Relaxed structures: P6/mmm YSi2(11-20) on Pnnm Bi2O2S(021)

2 cells of YSi2(11-20) on 1 of Bi2O2S(021), with [0001] along [100]; the film is strained by +0.6% and −2.6% in the plane and +0.7% along its normal. The learned potential PET-MAD placed the film on the substrate, for up to three pairs of terminations. DFT then relaxed up to 6 Å on each side of the interface, with the rest of the substrate held and the rest of the film rigid, and the same atoms of each slab alone.

The interface (28 Bi, 28 O, 14 S, 24 Si and 12 Y atoms), relaxed in r2SCAN+rVV10:
106
Lattice="3.8705 0 0 0 14.1764 0 0 0 48" pbc="T T F"
Bi 0.029 5.684 6.572
O 2.134 4.414 6.981
S 2.166 7.659 7.211
O 1.696 11.389 7.285
Bi 3.377 10.323 7.991
Bi 1.692 13.442 8.184
O 0.183 5.292 8.682
O 3.646 12.47 8.802
S 0.045 1.785 8.885
Bi 2.152 3.995 9.083
Bi 0.267 7.282 9.778
S 2.084 9.873 10.357
O 1.724 13.399 10.377
O 2.166 6.297 10.452
Bi 3.584 12.418 11.146
Bi 1.506 1.493 11.352
O 3.647 0.263 12.037
S 0 3.799 12.043
O 0.223 7.334 12.049
Bi 2.25 6.272 12.732
Bi 0.315 9.451 12.967
O 1.712 1.284 13.661
O 2.159 8.389 13.65
S 1.935 11.925 13.656
Bi 3.556 0.222 14.344
Bi 1.621 3.4 14.58
O 3.647 2.339 15.263
S 0 5.874 15.268
O 0.223 9.41 15.274
Bi 2.25 8.348 15.957
Bi 0.315 11.526 16.193
O 1.712 3.359 16.887
O 2.159 10.465 16.876
S 1.935 14 16.881
Bi 3.556 2.298 17.57
Bi 1.621 5.476 17.805
O 3.647 4.414 18.488
S 0 7.95 18.494
O 0.223 11.485 18.5
Bi 2.25 10.424 19.183
Bi 0.315 13.602 19.418
S 1.935 1.899 20.107
O 1.712 5.435 20.112
O 2.159 12.54 20.101
Bi 3.556 4.373 20.795
Bi 1.621 7.552 21.031
O 3.647 6.49 21.714
S 0 10.025 21.72
O 0.223 13.561 21.725
Bi 2.25 12.499 22.408
Bi 0.315 1.501 22.644
O 2.156 0.46 23.283
O 1.727 7.621 23.366
S 1.863 4.023 23.478
Bi 3.599 6.605 24.021
Bi 1.718 9.781 24.587
O 0.186 1.483 24.91
S 3.857 12.127 24.894
O 3.707 8.631 25.146
Bi 2.279 0.24 25.605
Bi 0.361 3.501 25.738
O 2.135 2.548 26.512
S 1.791 6.369 26.604
O 1.778 9.655 26.839
Bi 3.757 8.217 27.329
S 0.026 13.99 27.929
Bi 1.828 11.539 28.211
Bi 2.038 1.859 28.746
O 3.803 10.554 28.927
O 0.049 3.027 29.159
Si 1.923 8.034 31.108
Y 3.851 10.354 31.109
Si 1.943 5.658 31.185
Si 1.919 12.719 31.162
Y 0.018 3.365 31.28
Si 1.936 0.905 31.4
Si 1.929 9.182 33.178
Si 1.927 11.54 33.194
Si 1.946 2.18 33.322
Si 1.939 4.565 33.272
Y 3.87 6.875 33.256
Y 3.869 13.896 33.302
Si 1.933 8.049 35.249
Si 1.934 0.908 35.291
Y 0.003 3.331 35.304
Si 1.936 5.721 35.294
Y 3.867 10.387 35.257
Si 1.933 12.737 35.256
Si 1.938 2.14 37.271
Si 1.934 4.479 37.274
Y 3.869 6.855 37.269
Si 1.938 9.228 37.271
Si 1.934 11.568 37.274
Y 3.869 13.943 37.269
Si 1.933 0.981 39.298
Y 3.869 3.312 39.305
Si 1.934 5.643 39.302
Si 1.933 8.069 39.298
Y 3.869 10.4 39.305
Si 1.934 12.731 39.302
Y 3.867 6.863 41.143
Y 3.867 13.951 41.143
Si 1.932 2.091 41.383
Si 1.936 4.538 41.387
Si 1.932 9.179 41.383
Si 1.936 11.626 41.387

The strained slab of P6/mmm YSi2(11-20) alone (24 Si and 12 Y atoms), relaxed in r2SCAN+rVV10:
36
Lattice="3.8705 0 0 0 14.1764 0 0 0 24" pbc="T T F"
Si 1.934 0.986 6.892
Si 1.936 5.647 6.892
Si 1.934 8.074 6.892
Si 1.936 12.735 6.892
Y 3.87 3.315 7.128
Y 3.87 10.403 7.128
Si 1.935 2.111 8.979
Si 1.935 4.519 8.977
Y 3.87 6.859 8.999
Si 1.935 9.199 8.979
Si 1.935 11.607 8.977
Y 3.87 13.947 8.999
Si 1.934 0.934 11.001
Y 0 3.312 11
Si 1.936 5.689 11.004
Si 1.934 8.022 11.001
Y 0 10.401 11
Si 1.936 12.777 11.004
Si 1.939 2.141 13.001
Si 1.934 4.481 13.005
Y 3.87 6.856 13
Si 1.939 9.229 13.001
Si 1.934 11.569 13.005
Y 3.87 13.944 13
Si 1.933 0.982 15.028
Y 3.869 3.313 15.035
Si 1.934 5.645 15.033
Si 1.933 8.07 15.028
Y 3.869 10.402 15.035
Si 1.934 12.733 15.033
Y 3.868 6.865 16.874
Y 3.868 13.953 16.874
Si 1.932 2.092 17.114
Si 1.936 4.54 17.118
Si 1.932 9.18 17.114
Si 1.936 11.628 17.118
